Relaxed structures: MgTl2SnS4

In MgTl2SnS4, one Sn atom in 4 was replaced by Ge or Bi. All runs used one cell of 32 atoms, in which the atoms and the lattice relaxed.

Ge substituting for Sn in MgTl2SnS4 (I-42m), 1 in 4, relaxed in HSE06:
{"group": "I-4m2", "cell": {"a": 11.235, "c": 13.071}, "sites": [["Ge", "2b", 0, 0, 0.5], ["Mg", "4e", 0, 0, 0.2538], ["Mg", "4f", 0, 0.5, 0.5004], ["S", "8i", 0, 0.1537, 0.6085], ["S", "8i", 0, 0.1608, 0.1222], ["S", "8i", 0, 0.3378, 0.8699], ["S", "8i", 0, 0.3379, 0.37], ["Sn", "2a", 0, 0, 0], ["Sn", "2c", 0, 0.5, 0.25], ["Sn", "2d", 0, 0.5, 0.75], ["Tl", "8g", 0.2458, 0.2458, 0.5], ["Tl", "8h", 0.2478, 0.2522, 0.25]]}

Ge substituting for Sn in MgTl2SnS4 (I-42m), 1 in 4, relaxed in PBEsol:
{"group": "I-4m2", "cell": {"a": 10.926, "c": 12.95}, "sites": [["Ge", "2b", 0, 0, 0.5], ["Mg", "4e", 0, 0, 0.254], ["Mg", "4f", 0, 0.5, 0.5001], ["S", "8i", 0, 0.1598, 0.609], ["S", "8i", 0, 0.1673, 0.1228], ["S", "8i", 0, 0.3313, 0.3706], ["S", "8i", 0, 0.3313, 0.8705], ["Sn", "2a", 0, 0, 0], ["Sn", "2c", 0, 0.5, 0.25], ["Sn", "2d", 0, 0.5, 0.75], ["Tl", "8g", 0.2476, 0.2476, 0.5], ["Tl", "8h", 0.2486, 0.2514, 0.25]]}

Ge substituting for Sn in MgTl2SnS4 (I-42m), 1 in 4, relaxed in r2SCAN:
{"group": "I-4m2", "cell": {"a": 11.177, "c": 13.041}, "sites": [["Ge", "2b", 0, 0, 0.5], ["Mg", "4e", 0, 0, 0.2539], ["Mg", "4f", 0, 0.5, 0.5003], ["S", "8i", 0, 0.1551, 0.6088], ["S", "8i", 0, 0.1624, 0.1227], ["S", "8i", 0, 0.3361, 0.8702], ["S", "8i", 0, 0.3363, 0.3704], ["Sn", "2a", 0, 0, 0], ["Sn", "2c", 0, 0.5, 0.25], ["Sn", "2d", 0, 0.5, 0.75], ["Tl", "8g", 0.2464, 0.2464, 0.5], ["Tl", "8h", 0.2481, 0.2519, 0.25]]}

Bi substituting for Sn in MgTl2SnS4 (I-42m), 1 in 4, spin-polarized, relaxed in HSE06:
{"group": "I-4m2", "cell": {"a": 11.246, "c": 13.267}, "sites": [["Bi", "2b", 0, 0, 0.5], ["Mg", "4e", 0, 0, 0.2457], ["Mg", "4f", 0, 0.5, 0.0007], ["S", "8i", 0, 0.1626, 0.1175], ["S", "8i", 0, 0.168, 0.6324], ["S", "8i", 0, 0.3389, 0.37], ["S", "8i", 0, 0.3392, 0.8704], ["Sn", "2a", 0, 0, 0], ["Sn", "2c", 0, 0.5, 0.25], ["Sn", "2d", 0, 0.5, 0.75], ["Tl", "8g", 0.2467, 0.2467, 0], ["Tl", "8h", 0.2476, 0.2524, 0.75]]}

Bi substituting for Sn in MgTl2SnS4 (I-42m), 1 in 4, spin-polarized, relaxed in PBEsol:
{"group": "I-4m2", "cell": {"a": 10.897, "c": 13.153}, "sites": [["Bi", "2b", 0, 0, 0.5], ["Mg", "4e", 0, 0, 0.2459], ["Mg", "4f", 0, 0.5, 0.0006], ["S", "8i", 0, 0.1697, 0.1182], ["S", "8i", 0, 0.1763, 0.6337], ["S", "8i", 0, 0.3318, 0.3705], ["S", "8i", 0, 0.3323, 0.8713], ["Sn", "2a", 0, 0, 0], ["Sn", "2c", 0, 0.5, 0.25], ["Sn", "2d", 0, 0.5, 0.75], ["Tl", "8g", 0.2492, 0.2492, 0], ["Tl", "8h", 0.248, 0.252, 0.75]]}

Bi substituting for Sn in MgTl2SnS4 (I-42m), 1 in 4, spin-polarized, relaxed in r2SCAN:
{"group": "I-4m2", "cell": {"a": 11.183, "c": 13.242}, "sites": [["Bi", "2b", 0, 0, 0.5], ["Mg", "4e", 0, 0, 0.2455], ["Mg", "4f", 0, 0.5, 0.0005], ["S", "8i", 0, 0.1643, 0.1179], ["S", "8i", 0, 0.1701, 0.6332], ["S", "8i", 0, 0.3372, 0.3704], ["S", "8i", 0, 0.3375, 0.8709], ["Sn", "2a", 0, 0, 0], ["Sn", "2c", 0, 0.5, 0.25], ["Sn", "2d", 0, 0.5, 0.75], ["Tl", "8g", 0.2477, 0.2477, 0], ["Tl", "8h", 0.2483, 0.2517, 0.75]]}
